Relaxed structures from a DFT study of the aqueous equilibrium [Hf(SO4)(OH)2(H2O)3] + HSO4⁻ + H⁺ ⇌ [Hf(SO4)2(H2O)4] + H2O; ligand, in any protonation state: sulfate

They can include metastable forms and fragments. Learned potentials proposed many of the starting structures.

A dissolved species (12 H, 1 Hf, 14 O and 2 S atoms, singlet), relaxed in B3LYP-D4 in a continuum of water:
29
pbc="F F F"
Hf -0.081 0.079 -0.265
O -1.061 1.336 1.099
S -0.761 2.1 2.411
O -0.455 1.068 3.422
O -1.934 2.888 2.744
O 0.427 2.935 2.126
O -0.723 -1.924 -0.287
S -0.159 -3.323 0.047
O 1.07 -3.47 -0.765
O 0.162 -3.299 1.489
O -1.174 -4.306 -0.29
O 1.847 -0.956 -0.764
O 0.063 -0.322 -2.513
O -2.241 0.032 -0.941
O 1.621 1.451 0.298
O -0.471 2.052 -1.431
O 0.59 -0.688 1.72
H 1.749 -1.951 -0.851
H 2.591 -0.79 -0.162
H 0.938 -0.322 -2.935
H -0.561 0.079 -3.14
H -2.546 -0.772 -1.394
H -2.584 0.794 -1.438
H 1.334 2.149 0.956
H 2.064 1.912 -0.434
H 0.107 2.265 -2.182
H -0.52 2.855 -0.886
H 0.237 -0.206 2.514
H 0.47 -1.667 1.852

A dissolved species (10 H, 1 Hf, 13 O and 2 S atoms, singlet), relaxed in B3LYP-D4 in a continuum of water:
26
pbc="F F F"
Hf -0.038 -0.202 -0.253
O -1.063 -1.898 0.725
S 0.106 -2.883 0.771
O 1.153 -1.973 0.096
O -0.158 -4.05 -0.046
O 0.492 -3.179 2.134
O -0.353 0.589 1.66
S -0.075 1.912 2.411
O 1.397 2.056 2.442
O -0.692 2.982 1.597
O -0.66 1.805 3.735
O -2.261 0.253 -0.338
O 2.013 0.578 0.347
O -0.881 -1.315 -2.057
O -0.272 1.952 -0.789
O 1.288 0.014 -2.083
H 0.906 0.196 -2.958
H -0.314 -1.922 -2.563
H -2.878 -0.482 -0.183
H 0.437 2.395 -1.282
H 2.659 -0.125 0.53
H 2.06 0.596 -1.981
H -1.748 -1.747 -1.976
H 1.983 1.162 1.159
H -2.604 0.754 -1.098
H -0.496 2.531 0

A dissolved species (8 H, 1 Hf, 12 O and 2 S atoms, singlet), relaxed in B3LYP-D4 in a continuum of water:
23
pbc="F F F"
Hf -0.004 -0.021 0.039
O 0.453 1.971 -0.809
S -0.006 1.722 -2.247
O -0.624 0.334 -2.03
O -0.991 2.686 -2.677
O 1.153 1.602 -3.121
O -1.869 0.999 0.459
S -2.274 0.308 1.773
O -1.062 -0.626 1.875
O -2.296 1.255 2.868
O -3.499 -0.444 1.603
O 1.12 1.138 1.546
O -1.082 -1.815 -0.684
O 1.874 -0.471 -1.162
O 1.174 -1.663 1.065
H 2.021 0.048 -1.979
H 0.73 -2.082 1.822
H 1.703 1.876 1.299
H -1.196 -2.002 -1.631
H 1.559 -2.381 0.534
H 1.46 0.742 2.366
H 2.73 -0.515 -0.703
H -1.072 -2.66 -0.204

A dissolved species (8 H, 1 Hf, 12 O and 2 S atoms, singlet), relaxed in B3LYP-D4 in a continuum of water:
23
pbc="F F F"
Hf -0.538 -0.719 0.126
O 1.445 -1.671 -0.009
S 2.113 -1.021 1.201
O 0.906 -0.253 1.727
O 2.6 -2 2.141
O 3.146 -0.076 0.765
O 0.366 0.967 -0.932
S 0.963 2.318 -0.669
O 2.51 2.066 -0.593
O 0.506 2.809 0.623
O 0.779 3.211 -1.78
O -1.379 0.962 1.358
O -2.383 -0.164 -1.05
O -1.51 -2.056 1.098
O -0.441 -1.823 -1.807
H 2.754 1.259 -0.029
H -0.815 1.773 1.308
H -2.289 1.246 1.172
H -2.405 0.709 -1.48
H -3.243 -0.281 -0.611
H -2.028 -2.649 1.65
H 0.203 -2.54 -1.937
H -1.258 -2.068 -2.273

A dissolved species with 12 outer waters (32 H, 1 Hf, 24 O and 2 S atoms, singlet), relaxed in B3LYP-D4 in a continuum of water:
59
pbc="F F F"
Hf -0.027 -0.506 -0.579
O 0.555 1.585 -0.904
S 0.222 1.76 -2.381
O -0.315 0.378 -2.666
O -0.775 2.801 -2.56
O 1.439 2.008 -3.159
O -2.196 -0.068 -0.674
S -2.428 0.557 0.692
O -1.01 0.464 1.228
O -2.869 1.936 0.59
O -3.348 -0.262 1.48
O 1.616 -0.246 0.865
O -0.639 -2.175 -1.846
O 1.862 -1.111 -1.583
O -0.361 -2.192 0.748
H 2.054 -0.97 -2.557
H -0.387 -2.219 1.782
H 2.19 0.59 0.798
H -0.396 -2.189 -2.818
H -0.441 -3.092 0.4
H 1.51 -0.396 1.841
H 2.678 -0.925 -1.093
H -1.558 -2.581 -1.746
O 1.464 -0.288 3.558
H 1.071 0.625 3.601
H 2.306 -0.259 4.037
O 2.242 -0.512 -4.125
H 3.124 -0.6 -4.518
H 2.073 0.449 -4.032
O 0.035 -2.196 -4.413
H 0.326 -3.069 -4.717
H 0.836 -1.628 -4.451
O 1.184 3.812 1.438
H 1.454 4.697 1.727
H 0.37 3.946 0.885
O -2.744 -1.122 4.083
H -3.436 -1.747 4.349
H -3.039 -0.773 3.216
O 3.102 1.892 0.814
H 3.408 1.978 -0.121
H 2.466 2.629 0.96
O 3.909 1.968 -1.83
H 4.326 1.123 -2.055
H 3.063 1.968 -2.327
O 0.097 2.01 3.272
H -0.414 1.511 2.6
H 0.554 2.697 2.736
O -1.136 4.108 0.001
H -0.976 3.846 -0.926
H -1.739 3.405 0.32
O -0.393 -2.269 3.282
H 0.288 -1.599 3.525
H -1.25 -1.898 3.612
O -2.987 -3.3 -1.567
H -3.25 -3.205 -0.615
H -3.671 -2.831 -2.068
O -3.619 -3.018 1.069
H -3.507 -2.058 1.238
H -2.915 -3.441 1.584

A dissolved species with 12 outer waters (32 H, 1 Hf, 24 O and 2 S atoms, singlet), relaxed in B3LYP-D4 in a continuum of water:
59
pbc="F F F"
Hf -0.747 1.201 0.196
O -1.184 3.104 -0.888
S -1.843 2.539 -2.141
O -1.955 1.085 -1.705
O -3.128 3.144 -2.402
O -0.908 2.618 -3.27
O -2.833 1.456 0.89
S -2.696 0.868 2.293
O -1.214 0.518 2.233
O -2.972 1.862 3.31
O -3.479 -0.354 2.439
O 0.037 2.795 1.459
O -1.079 -0.874 -0.285
O 0.883 1.361 -1.332
O 1.145 0.19 0.98
H 0.665 1.74 -2.205
H 1.056 -0.288 1.854
H 0.705 3.415 1.038
H -0.809 -1.16 -1.208
H 1.529 -0.443 0.325
H 0.443 2.495 2.325
H 1.426 0.529 -1.477
H -0.899 -1.664 0.299
O 2.049 4.209 0.491
H 2.656 3.48 0.763
H 2.071 4.211 -0.479
O -0.243 -1.82 -2.598
H -0.467 -1.213 -3.347
H -0.883 -2.56 -2.594
O -1.575 -2.257 3.432
H -2.325 -1.674 3.188
H -1.9 -2.826 4.146
O -2.156 -3.562 -1.546
H -2.53 -4.446 -1.681
H -1.781 -3.566 -0.641
O 0.916 -0.903 3.406
H 0.049 -1.362 3.494
H 1.586 -1.537 3.703
O 3.25 1.988 1.559
H 2.603 1.311 1.263
H 4.126 1.608 1.395
O -0.724 0.04 -4.547
H -0.745 0.938 -4.157
H -0.038 0.078 -5.23
O -0.812 -3.158 0.986
H -1.09 -2.969 1.917
H 0.101 -3.48 1.045
O -3.638 -1.191 -2.335
H -3.061 -0.428 -2.144
H -3.134 -1.971 -2.029
O 2.026 -0.986 -1.282
H 1.367 -1.498 -1.8
H 2.929 -1.212 -1.615
O 1.296 1.959 3.673
H 2.173 2.009 3.244
H 1.117 0.998 3.73
O 4.534 -1.579 -2.181
H 5.021 -0.789 -2.464
H 5.093 -1.976 -1.493

A dissolved species with 12 outer waters (36 H, 1 Hf, 26 O and 2 S atoms, singlet), relaxed in B3LYP-D4 in a continuum of water:
65
pbc="F F F"
Hf -0.373 -0.819 -0.057
O -1.653 0.312 1.226
S -1.63 1.315 2.374
O -0.976 0.664 3.519
O -3.006 1.713 2.647
O -0.816 2.472 1.896
O -0.164 -2.877 0.385
S 0.795 -3.949 0.885
O 1.951 -3.944 -0.046
O 1.211 -3.56 2.243
O 0.062 -5.214 0.846
O 1.734 -1.207 -0.621
O -0.373 -1.693 -2.153
O -2.381 -1.8 -0.152
O 0.761 1.093 0.124
O -1.407 0.596 -1.496
O 0.61 -0.928 2.031
H 2.026 -2.145 -0.576
H 2.519 -0.631 -0.353
H 0.158 -2.528 -2.343
H -1.253 -1.835 -2.535
H -2.442 -2.771 -0.363
H -3.151 -1.317 -0.539
H 0.324 1.774 0.682
H 1.109 1.554 -0.695
H -0.937 0.696 -2.374
H -1.554 1.527 -1.156
H 0.081 -0.51 2.757
H 0.852 -1.846 2.313
O -0.096 4.424 -2.181
H -0.856 4.026 -1.694
H -0.423 4.584 -3.079
O -2.482 -4.48 -0.517
H -1.653 -4.794 -0.101
H -2.423 -4.776 -1.439
O 2.912 0.67 2.578
H 2.143 0.086 2.409
H 2.51 1.561 2.735
O 0.981 -3.895 -2.631
H 1.444 -4.042 -1.774
H 1.683 -3.77 -3.286
O -1.913 3.077 -0.626
H -2.879 2.98 -0.44
H -1.498 3.08 0.263
O 3.827 0.205 0.068
H 3.871 1.023 -0.452
H 3.584 0.49 0.986
O -4.438 2.342 0.219
H -4.071 2.109 1.096
H -4.452 1.494 -0.275
O -4.104 -0.038 -1.282
H -3.251 0.261 -1.665
H -4.672 -0.264 -2.034
O 1.655 3.067 3.05
H 0.758 2.91 2.679
H 2.006 3.816 2.544
O 0.065 0.796 -3.719
H 0.342 -0.134 -3.652
H 0.771 1.303 -3.254
O 1.604 2.341 -2.048
H 1.06 3.172 -2.127
H 2.534 2.61 -2.1
O 4.315 -0.225 4.782
H 5.243 -0.254 4.507
H 3.829 0.1 3.987

A dissolved species with 12 outer waters (36 H, 1 Hf, 26 O and 2 S atoms, singlet), relaxed in B3LYP-D4 in a continuum of water:
65
pbc="F F F"
Hf 1.087 0.29 0.149
O -0.206 1.413 1.386
S -0.211 2.354 2.592
O 0.369 1.616 3.724
O -1.594 2.763 2.818
O 0.65 3.507 2.216
O 0.998 -1.817 0.42
S 1.181 -3.05 1.289
O 1.789 -4.094 0.457
O 2.053 -2.673 2.42
O -0.159 -3.454 1.759
O 3.198 -0.19 -0.375
O 1.171 -0.558 -2.029
O -0.969 -0.31 -0.361
O 2.403 2.091 0.681
O 0.628 1.938 -1.303
O 1.902 -0.053 2.217
H 3.401 -1.098 -0.649
H 3.936 0.12 0.236
H 1.977 -0.343 -2.525
H 0.422 -0.264 -2.596
H -1.126 -1.146 -0.884
H -1.659 0.354 -0.67
H 1.927 2.772 1.214
H 2.791 2.557 -0.111
H 0.051 1.708 -2.076
H 0.347 2.833 -0.961
H 1.436 0.415 2.95
H 2.026 -1.006 2.473
O -1.567 -2.504 -1.738
H -1.814 -2.271 -2.646
H -0.849 -3.186 -1.82
O -2.76 3.507 0.268
H -2.515 3.225 1.173
H -1.94 3.933 -0.061
O 0.392 -4.373 -1.917
H 0.94 -4.31 -1.101
H 0.999 -4.165 -2.643
O -0.119 4.302 -0.315
H 0.206 4.234 0.612
H 0.27 5.109 -0.684
O -4.99 -0.29 -0.781
H -4.565 -1.137 -0.482
H -5.53 -0.533 -1.548
O -2.826 1.27 -1.308
H -3.662 0.762 -1.147
H -2.866 2.088 -0.749
O -2.048 -1.434 2.073
H -1.391 -2.164 2.08
H -1.693 -0.835 1.388
O 4.922 0.818 1.322
H 5.709 1.225 0.927
H 4.305 1.556 1.479
O -0.919 0.88 -3.226
H -1.033 1.28 -4.101
H -1.757 1.03 -2.729
O -3.698 -2.533 0.088
H -3.211 -2.188 0.872
H -2.992 -2.645 -0.585
O -0.557 -5.846 3.122
H -0.408 -5.01 2.629
H -0.916 -6.456 2.461
O 3.293 3.097 -1.625
H 3.32 4.062 -1.718
H 2.449 2.829 -2.031
